Relaxed structures from a DFT study of the fcc Rh(111) / 4 atomic planes of bcc Ta(110) / fcc Rh(111) junction

They can include metastable forms and reference structures, such as a clean host or a free molecule. Learned potentials proposed many of the starting structures, and made any amorphous part.

The stack (Rh110Ta36), relaxed in r2SCAN under constraints:
146
Lattice="4.6611 0 0 -2.3306 14.8112 0 0 0 42" pbc="T T F"
Rh 3.109 0 6.5
Rh 0.778 1.346 6.5
Rh 3.109 2.693 6.5
Rh 0.778 4.039 6.5
Rh 3.109 5.386 6.5
Rh 0.778 6.732 6.5
Rh 3.109 8.079 6.5
Rh 0.778 9.425 6.5
Rh -1.552 10.772 6.5
Rh 0.778 12.118 6.5
Rh -1.552 13.465 6.5
Rh 1.555 0 8.692
Rh 3.885 1.346 8.692
Rh 1.555 2.693 8.692
Rh 3.885 4.039 8.692
Rh 1.555 5.386 8.692
Rh -0.776 6.732 8.692
Rh 1.555 8.079 8.692
Rh -0.776 9.425 8.692
Rh 1.555 10.772 8.692
Rh -0.776 12.118 8.692
Rh 1.555 13.465 8.692
Rh 4.658 -0.001 10.846
Rh -0.006 5.387 10.849
Rh 2.334 6.738 10.844
Rh 0.011 8.087 10.847
Rh 2.344 12.112 10.849
Rh 0.007 13.459 10.843
Rh 2.32 1.349 10.855
Rh -0.013 2.694 10.861
Rh 2.319 4.039 10.858
Rh 2.346 9.43 10.856
Rh 0.017 10.77 10.857
Rh 3.089 0.016 13.032
Rh 3.084 5.374 13.038
Rh 0.777 6.725 13.024
Rh 3.133 8.078 13.032
Rh 0.808 12.124 13.039
Rh -1.546 13.476 13.024
Rh 0.746 1.36 13.053
Rh 3.076 2.696 13.071
Rh 0.745 4.033 13.06
Rh 0.82 9.428 13.058
Rh -1.508 10.775 13.064
Rh -0.787 6.767 15.221
Rh 1.565 13.435 15.224
Rh 3.764 1.323 15.337
Rh 1.468 5.42 15.279
Rh 1.615 8.11 15.276
Rh -0.703 12.101 15.304
Rh -0.845 14.786 15.255
Rh 1.416 2.692 15.374
Rh 3.757 4.065 15.352
Rh -0.684 9.431 15.367
Rh 1.65 10.774 15.38
Ta 0.501 1.037 17.519
Ta 2.87 2.662 17.54
Ta 0.517 4.282 17.527
Ta 2.77 5.927 17.495
Ta 0.334 7.588 17.5
Ta 2.591 9.242 17.544
Ta 2.639 12.532 17.512
Ta 0.412 14.195 17.49
Ta 0.251 10.883 17.551
Ta 2.75 1.007 19.869
Ta 0.433 2.658 19.881
Ta 2.756 4.309 19.876
Ta 0.402 5.949 19.864
Ta 2.706 7.583 19.865
Ta 0.354 9.23 19.872
Ta 2.682 10.891 19.874
Ta 0.369 12.541 19.866
Ta -1.936 14.177 19.86
Ta 0.352 1.004 22.177
Ta 2.676 2.656 22.173
Ta 0.36 4.307 22.185
Ta 2.716 5.948 22.193
Ta 0.41 7.585 22.185
Ta 2.758 9.235 22.175
Ta 0.423 10.895 22.178
Ta -1.929 12.541 22.187
Ta 0.375 14.175 22.188
Ta 2.59 1.031 24.524
Ta 0.239 2.65 24.512
Ta 2.61 4.278 24.535
Ta 2.805 7.596 24.536
Ta 0.528 9.243 24.499
Ta 2.847 10.882 24.508
Ta 0.372 5.933 24.563
Ta 0.44 12.536 24.553
Ta -1.995 14.197 24.557
Rh 4.012 1.238 26.698
Rh 1.69 2.61 26.679
Rh 4.002 3.979 26.717
Rh 1.477 8.009 26.741
Rh -0.874 9.339 26.671
Rh 1.46 10.682 26.685
Rh 1.618 5.326 26.801
Rh -0.793 6.678 26.826
Rh -0.837 12.003 26.779
Rh 1.566 13.347 26.831
Rh -0.69 14.694 26.77
Rh 2.36 1.268 28.991
Rh 0.03 2.605 28.981
Rh 2.359 3.941 29
Rh 0.016 5.286 29.02
Rh 2.32 6.637 29.027
Rh -0.034 7.989 29.011
Rh 2.283 9.338 28.986
Rh -0.044 10.685 28.994
Rh 2.304 12.035 29.02
Rh -0.001 13.388 29.027
Rh -2.308 14.739 29.013
Rh 0.786 1.262 31.193
Rh 3.118 2.607 31.19
Rh 0.785 3.953 31.197
Rh 3.108 5.302 31.205
Rh 0.768 6.654 31.207
Rh 3.091 8.001 31.201
Rh 0.758 9.342 31.193
Rh -1.572 10.682 31.195
Rh 0.764 12.025 31.204
Rh -1.559 13.375 31.207
Rh 0.781 14.726 31.202
Rh 3.881 1.262 33.358
Rh 1.55 2.608 33.358
Rh 3.881 3.955 33.358
Rh 1.55 5.301 33.358
Rh -0.78 6.648 33.358
Rh 1.55 7.994 33.358
Rh -0.78 9.341 33.358
Rh 1.55 10.687 33.358
Rh -0.78 12.034 33.358
Rh 1.55 13.38 33.358
Rh -0.78 14.727 33.358
Rh 2.327 1.262 35.551
Rh -0.004 2.608 35.551
Rh 2.327 3.955 35.551
Rh -0.004 5.301 35.551
Rh 2.327 6.648 35.551
Rh -0.004 7.994 35.551
Rh 2.327 9.341 35.551
Rh -0.004 10.687 35.551
Rh 2.327 12.034 35.551
Rh -0.004 13.38 35.551
Rh 2.327 14.727 35.551

The stack (Rh110Ta36), relaxed in r2SCAN under constraints:
146
Lattice="4.6611 0 0 -2.3306 14.8112 0 0 0 42" pbc="T T F"
Rh 3.109 0 6.5
Rh 0.778 1.346 6.5
Rh 3.109 2.693 6.5
Rh 0.778 4.039 6.5
Rh 3.109 5.386 6.5
Rh 0.778 6.732 6.5
Rh 3.109 8.079 6.5
Rh 0.778 9.425 6.5
Rh -1.552 10.772 6.5
Rh 0.778 12.118 6.5
Rh -1.552 13.465 6.5
Rh 1.555 0 8.692
Rh 3.885 1.346 8.692
Rh 1.555 2.693 8.692
Rh 3.885 4.039 8.692
Rh 1.555 5.386 8.692
Rh -0.776 6.732 8.692
Rh 1.555 8.079 8.692
Rh -0.776 9.425 8.692
Rh 1.555 10.772 8.692
Rh -0.776 12.118 8.692
Rh 1.555 13.465 8.692
Rh 2.325 1.348 10.848
Rh 0.004 2.699 10.844
Rh 2.343 4.048 10.848
Rh 0.013 8.072 10.848
Rh 2.336 9.42 10.843
Rh -0.004 10.771 10.847
Rh 4.65 -0.001 10.856
Rh 0.016 5.391 10.856
Rh 2.347 6.73 10.857
Rh 2.32 12.12 10.855
Rh -0.013 13.466 10.861
Rh 0.754 1.335 13.036
Rh 3.11 2.686 13.023
Rh 0.804 4.039 13.033
Rh 3.137 8.085 13.037
Rh 0.782 9.437 13.024
Rh -1.575 10.788 13.034
Rh 3.151 5.388 13.06
Rh 0.822 6.735 13.063
Rh 0.745 12.131 13.055
Rh -1.586 13.467 13.071
Rh 0.746 14.804 13.058
Rh 1.55 2.728 15.221
Rh -0.773 9.396 15.222
Rh 1.427 0.027 15.346
Rh 3.802 1.38 15.271
Rh 3.95 4.068 15.284
Rh 1.624 8.06 15.296
Rh 1.479 10.747 15.261
Rh -0.901 12.096 15.342
Rh 1.648 5.391 15.372
Rh -0.681 6.735 15.377
Rh 1.414 13.467 15.374
Ta 2.841 0.264 17.524
Ta 0.43 1.912 17.492
Ta 2.656 3.572 17.504
Ta 0.256 5.224 17.546
Ta 2.581 6.864 17.549
Ta 0.312 8.516 17.509
Ta 2.747 10.182 17.49
Ta 0.503 11.834 17.522
Ta -1.794 13.456 17.539
Ta 0.42 0.29 19.876
Ta 2.727 1.932 19.864
Ta 0.37 3.568 19.867
Ta 2.68 5.212 19.872
Ta 0.348 6.872 19.869
Ta 2.697 8.526 19.858
Ta 0.392 10.168 19.857
Ta 2.748 11.806 19.873
Ta 0.43 13.451 19.885
Ta 2.678 0.289 22.179
Ta 0.36 1.946 22.185
Ta 2.714 3.585 22.191
Ta 0.407 5.223 22.185
Ta 2.756 6.87 22.168
Ta 0.424 8.517 22.168
Ta 2.735 10.155 22.184
Ta 0.379 11.791 22.192
Ta -1.974 13.438 22.185
Ta 0.243 0.285 24.49
Ta 2.613 1.932 24.522
Ta 2.81 5.253 24.546
Ta 0.533 6.884 24.516
Ta 2.86 8.496 24.517
Ta 0.469 10.129 24.549
Ta 0.274 13.45 24.517
Ta 0.38 3.595 24.567
Ta 2.697 11.788 24.565
Rh 1.653 0.267 26.647
Rh 3.971 1.602 26.7
Rh 1.432 5.618 26.726
Rh -0.928 6.985 26.671
Rh 1.405 8.364 26.674
Rh -0.892 9.73 26.735
Rh 1.643 13.741 26.69
Rh 1.587 2.922 26.813
Rh 3.831 4.276 26.818
Rh 1.51 11.071 26.824
Rh -0.735 12.423 26.803
Rh 3.159 0.266 28.981
Rh 0.818 1.61 29.006
Rh 3.128 2.959 29.032
Rh 0.766 4.315 29.032
Rh 3.071 5.664 29.01
Rh 0.735 7.001 28.982
Rh 3.065 8.341 28.983
Rh 0.741 9.678 29.012
Rh -1.561 11.029 29.033
Rh 0.8 12.384 29.031
Rh -1.511 13.733 29.003
Rh 1.568 0.267 31.189
Rh 3.895 1.612 31.195
Rh 1.558 2.962 31.208
Rh 3.885 4.313 31.211
Rh 1.554 5.66 31.202
Rh -0.774 7.003 31.195
Rh 1.556 8.343 31.195
Rh -0.776 9.686 31.203
Rh 1.555 11.033 31.211
Rh -0.772 12.384 31.207
Rh 1.565 13.734 31.193
Rh -0.001 0.269 33.359
Rh 2.33 1.616 33.359
Rh -0.001 2.962 33.359
Rh 2.33 4.309 33.359
Rh -0.001 5.655 33.359
Rh 2.33 7.002 33.359
Rh -0.001 8.348 33.359
Rh 2.33 9.694 33.359
Rh -0.001 11.041 33.359
Rh 2.33 12.387 33.359
Rh -0.001 13.734 33.359
Rh 3.106 0.269 35.552
Rh 0.776 1.616 35.552
Rh 3.106 2.962 35.552
Rh 0.776 4.309 35.552
Rh 3.106 5.655 35.552
Rh 0.776 7.002 35.552
Rh 3.106 8.348 35.552
Rh 0.776 9.694 35.552
Rh -1.555 11.041 35.552
Rh 0.776 12.387 35.552
Rh -1.555 13.734 35.552

The stack (Rh108Ta36), relaxed in r2SCAN under constraints:
144
Lattice="4.6611 0 0 -2.3306 14.8112 0 0 0 42" pbc="T T F"
Rh 3.109 0 6.5
Rh 0.778 1.346 6.5
Rh 3.109 2.693 6.5
Rh 0.778 4.039 6.5
Rh 3.109 5.386 6.5
Rh 0.778 6.732 6.5
Rh 3.109 8.079 6.5
Rh 0.778 9.425 6.5
Rh -1.552 10.772 6.5
Rh 0.778 12.118 6.5
Rh -1.552 13.465 6.5
Rh 1.555 0 8.692
Rh 3.885 1.346 8.692
Rh 1.555 2.693 8.692
Rh 3.885 4.039 8.692
Rh 1.555 5.386 8.692
Rh -0.776 6.732 8.692
Rh 1.555 8.079 8.692
Rh -0.776 9.425 8.692
Rh 1.555 10.772 8.692
Rh -0.776 12.118 8.692
Rh 1.555 13.465 8.692
Rh -0.001 0.007 10.846
Rh 2.323 1.354 10.847
Rh 2.322 6.727 10.847
Rh -0.002 8.075 10.844
Rh 2.335 9.423 10.85
Rh -0.01 2.699 10.851
Rh 2.32 4.041 10.853
Rh -0.011 5.383 10.851
Rh 0.008 10.771 10.858
Rh 2.338 12.12 10.859
Rh 0.004 13.469 10.851
Rh 0.732 1.339 13.033
Rh 0.734 6.75 13.033
Rh 3.103 8.095 13.029
Rh 0.804 9.436 13.048
Rh -1.528 13.465 13.048
Rh 0.77 14.805 13.029
Rh 3.034 2.686 13.052
Rh 0.692 4.045 13.059
Rh 3.034 5.403 13.052
Rh -1.511 10.776 13.066
Rh 0.819 12.124 13.067
Rh 1.952 0.766 15.287
Rh -0.3 2.438 15.281
Rh 2.05 4.047 15.281
Rh -0.299 5.655 15.281
Rh 1.952 7.325 15.287
Rh -0.483 9.02 15.288
Rh 1.794 10.654 15.289
Rh -0.538 12.244 15.289
Rh 1.847 13.879 15.287
Ta 4.28 0.756 17.252
Ta 2.002 2.405 17.284
Ta -0.311 4.046 17.304
Ta 2.001 5.686 17.285
Ta -0.381 7.334 17.255
Ta 1.888 8.986 17.27
Ta -0.479 10.631 17.308
Ta 1.852 12.269 17.307
Ta -0.442 13.914 17.267
Ta 1.945 0.75 19.607
Ta -0.367 2.393 19.61
Ta 1.97 4.047 19.616
Ta -0.369 5.697 19.613
Ta 1.942 7.336 19.611
Ta -0.41 8.973 19.614
Ta 1.907 10.623 19.622
Ta -0.422 12.28 19.621
Ta 1.923 13.926 19.613
Ta 4.254 0.752 21.943
Ta 1.911 2.394 21.93
Ta -0.418 4.046 21.93
Ta 1.926 5.693 21.943
Ta -0.388 7.33 21.947
Ta 1.956 8.971 21.94
Ta -0.367 10.626 21.934
Ta 1.956 12.285 21.939
Ta -0.391 13.928 21.946
Ta 2.066 10.628 24.246
Ta 1.864 0.776 24.297
Ta 4.139 2.413 24.267
Ta 1.806 4.033 24.264
Ta -0.474 5.668 24.292
Ta 1.947 7.325 24.311
Ta -0.298 8.984 24.273
Ta -0.291 12.271 24.268
Ta 1.957 13.929 24.31
Rh 0.904 2.554 26.44
Rh 3.236 3.926 26.436
Rh 0.671 10.648 26.42
Rh 3.203 1.193 26.498
Rh 0.879 5.289 26.487
Rh 3.015 9.312 26.467
Rh -1.65 11.986 26.457
Rh 3.145 6.634 26.567
Rh 0.735 7.987 26.561
Rh 0.726 13.308 26.552
Rh -1.526 14.659 26.573
Rh 3.909 2.575 28.737
Rh 1.578 3.912 28.736
Rh -0.832 10.647 28.736
Rh 1.574 1.236 28.758
Rh -0.755 5.249 28.756
Rh 1.557 6.597 28.773
Rh -0.801 7.948 28.774
Rh 1.508 9.3 28.754
Rh 1.506 11.995 28.752
Rh -0.804 13.346 28.775
Rh 1.553 14.698 28.775
Rh 2.334 2.572 30.943
Rh 0.004 3.916 30.942
Rh 2.33 5.263 30.949
Rh -0.024 9.309 30.949
Rh 2.305 10.65 30.944
Rh -0.024 11.99 30.948
Rh -0.001 1.225 30.95
Rh -0.008 6.613 30.957
Rh 2.313 7.964 30.957
Rh 2.312 13.335 30.956
Rh -0.009 14.686 30.957
Rh 3.097 1.225 33.109
Rh 0.767 2.572 33.109
Rh 3.097 3.918 33.109
Rh 0.767 5.265 33.109
Rh 3.097 6.611 33.109
Rh 0.767 7.957 33.109
Rh 3.097 9.304 33.109
Rh 0.767 10.65 33.109
Rh -1.564 11.997 33.109
Rh 0.767 13.343 33.109
Rh -1.564 14.69 33.109
Rh 1.543 1.225 35.301
Rh 3.874 2.572 35.301
Rh 1.543 3.918 35.301
Rh -0.787 5.265 35.301
Rh 1.543 6.611 35.301
Rh -0.787 7.957 35.301
Rh 1.543 9.304 35.301
Rh -0.787 10.65 35.301
Rh 1.543 11.997 35.301
Rh -0.787 13.343 35.301
Rh 1.543 14.69 35.301

One of the parted halves (Rh55Ta36), relaxed in r2SCAN with the first 22 atoms held:
91
Lattice="4.6611 0 0 -2.3306 14.8112 0 0 0 42" pbc="T T F"
Rh 3.109 0 6.5
Rh 0.778 1.346 6.5
Rh 3.109 2.693 6.5
Rh 0.778 4.039 6.5
Rh 3.109 5.386 6.5
Rh 0.778 6.732 6.5
Rh 3.109 8.079 6.5
Rh 0.778 9.425 6.5
Rh -1.552 10.772 6.5
Rh 0.778 12.118 6.5
Rh -1.552 13.465 6.5
Rh 1.555 0 8.692
Rh 3.885 1.346 8.692
Rh 1.555 2.693 8.692
Rh 3.885 4.039 8.692
Rh 1.555 5.386 8.692
Rh -0.776 6.732 8.692
Rh 1.555 8.079 8.692
Rh -0.776 9.425 8.692
Rh 1.555 10.772 8.692
Rh -0.776 12.118 8.692
Rh 1.555 13.465 8.692
Rh 4.657 0 10.846
Rh -0.005 5.387 10.847
Rh 2.335 6.739 10.843
Rh 0.012 8.087 10.848
Rh 2.344 12.111 10.848
Rh 0.006 13.459 10.843
Rh 2.32 1.349 10.855
Rh -0.013 2.694 10.86
Rh 2.319 4.039 10.855
Rh 2.347 9.43 10.856
Rh 0.016 10.769 10.856
Rh 3.087 0.016 13.033
Rh 3.086 5.374 13.035
Rh 0.781 6.726 13.024
Rh 3.136 8.079 13.034
Rh 0.806 12.124 13.036
Rh -1.548 13.476 13.024
Rh 0.746 1.359 13.054
Rh 3.076 2.695 13.069
Rh 0.746 4.032 13.055
Rh 0.822 9.428 13.06
Rh -1.509 10.775 13.062
Rh -0.779 6.767 15.22
Rh 1.556 13.437 15.221
Rh 3.759 1.325 15.34
Rh 3.757 4.067 15.343
Rh 1.473 5.418 15.266
Rh 1.62 8.106 15.287
Rh -0.708 12.099 15.294
Rh -0.853 14.787 15.261
Rh 1.413 2.695 15.371
Rh -0.682 9.429 15.372
Rh 1.649 10.774 15.375
Ta 0.499 1.065 17.521
Ta 2.86 2.689 17.538
Ta 0.503 4.312 17.522
Ta 2.753 5.961 17.491
Ta 0.321 7.623 17.505
Ta 2.586 9.274 17.55
Ta 2.645 12.564 17.508
Ta 0.416 14.226 17.49
Ta 0.253 10.913 17.551
Ta 2.738 1.041 19.865
Ta 0.419 2.689 19.876
Ta 2.74 4.338 19.867
Ta 0.389 5.978 19.856
Ta 2.701 7.614 19.86
Ta 0.354 9.263 19.869
Ta 2.684 10.923 19.868
Ta 0.368 12.572 19.859
Ta -1.943 14.211 19.854
Ta 0.374 1.04 22.193
Ta 2.703 2.689 22.195
Ta 0.375 4.337 22.194
Ta 2.71 5.981 22.194
Ta 0.385 7.623 22.195
Ta 2.719 9.269 22.193
Ta 0.389 10.919 22.193
Ta -1.946 12.566 22.193
Ta 0.379 14.207 22.192
Ta 2.701 1.042 24.445
Ta 0.367 2.688 24.445
Ta 2.701 4.334 24.446
Ta 0.378 5.978 24.445
Ta 2.717 7.625 24.443
Ta 0.393 9.272 24.443
Ta 2.722 10.918 24.442
Ta 0.388 12.564 24.442
Ta -1.954 14.21 24.444

One of the parted halves (Rh55), relaxed in r2SCAN with the first 22 atoms held:
55
Lattice="4.6611 0 0 -2.3306 14.8112 0 0 0 42" pbc="T T F"
Rh 3.881 1.262 33.358
Rh 1.55 2.608 33.358
Rh 3.881 3.955 33.358
Rh 1.55 5.301 33.358
Rh -0.78 6.648 33.358
Rh 1.55 7.994 33.358
Rh -0.78 9.341 33.358
Rh 1.55 10.687 33.358
Rh -0.78 12.034 33.358
Rh 1.55 13.38 33.358
Rh -0.78 14.727 33.358
Rh 2.327 1.262 35.551
Rh -0.004 2.608 35.551
Rh 2.327 3.955 35.551
Rh -0.004 5.301 35.551
Rh 2.327 6.648 35.551
Rh -0.004 7.994 35.551
Rh 2.327 9.341 35.551
Rh -0.004 10.687 35.551
Rh 2.327 12.034 35.551
Rh -0.004 13.38 35.551
Rh 2.327 14.727 35.551
Rh 3.885 1.256 26.842
Rh 1.554 2.603 26.842
Rh 3.885 3.949 26.842
Rh 1.554 5.296 26.842
Rh -0.776 6.642 26.842
Rh 1.554 7.989 26.842
Rh -0.776 9.335 26.842
Rh 1.555 10.682 26.842
Rh -0.776 12.028 26.842
Rh 1.554 13.375 26.842
Rh -0.776 14.721 26.842
Rh 2.33 1.258 28.991
Rh -0.001 2.605 28.991
Rh 2.33 3.951 28.991
Rh -0.001 5.298 28.991
Rh 2.33 6.644 28.992
Rh -0.001 7.99 28.991
Rh 2.33 9.337 28.991
Rh -0.001 10.683 28.991
Rh 2.33 12.03 28.992
Rh -0.001 13.376 28.991
Rh 2.33 14.723 28.991
Rh 0.774 1.26 31.178
Rh 3.105 2.607 31.178
Rh 0.774 3.953 31.178
Rh 3.105 5.3 31.178
Rh 0.774 6.646 31.178
Rh 3.104 7.993 31.178
Rh 0.774 9.339 31.178
Rh -1.557 10.686 31.178
Rh 0.774 12.032 31.178
Rh -1.556 13.379 31.178
Rh 0.774 14.725 31.178
